Relaxed crystal structures

SrIn2 (P63/mmc), relaxed in r2SCAN:
{"group": "P6_3/mmc", "cell": {"a": 5.037, "c": 8.135}, "sites": [["Sr", "2b", 0, 0, 0.25], ["In", "4f", "1/3", "2/3", 0.0471]]}

YbGa2 (P63/mmc), relaxed in r2SCAN:
{"group": "P6_3/mmc", "cell": {"a": 4.41, "c": 7.156}, "sites": [["Yb", "2b", 0, 0, 0.25], ["Ga", "4f", "1/3", "2/3", 0.0401]]}

Rb (P63/mmc), relaxed in r2SCAN:
{"group": "P6_3/mmc", "cell": {"a": 5.143, "c": 24.984}, "sites": [["Rb", "2b", 0, 0, 0.25], ["Rb", "4f", "1/3", "2/3", 0.0833]]}

CsRb2 (P63/mmc), relaxed in r2SCAN:
{"group": "P6_3/mmc", "cell": {"a": 5.3, "c": 25.701}, "sites": [["Cs", "2b", 0, 0, 0.25], ["Rb", "4f", "1/3", "2/3", 0.0792]]}

CsK2 (P63/mmc), relaxed in r2SCAN:
{"group": "P6_3/mmc", "cell": {"a": 5.064, "c": 24.457}, "sites": [["Cs", "2b", 0, 0, 0.25], ["K", "4f", "1/3", "2/3", 0.076]]}

Cs2Rb (P63/mmc), relaxed in r2SCAN:
{"group": "P6_3/mmc", "cell": {"a": 5.409, "c": 26.946}, "sites": [["Rb", "2b", 0, 0, 0.25], ["Cs", "4f", "1/3", "2/3", 0.0867]]}

CsRb2 (I4/mmm), relaxed in r2SCAN:
{"group": "I4/mmm", "cell": {"a": 5.907, "c": 17.851}, "sites": [["Cs", "2a", 0, 0, 0], ["Rb", "4e", 0, 0, 0.3257]]}

CsRb2 (P-3m1), relaxed in r2SCAN:
{"group": "P-3m1", "cell": {"a": 8.343, "c": 5.122}, "sites": [["Cs", "1a", 0, 0, 0], ["Rb", "2d", "1/3", "2/3", 0.335]]}
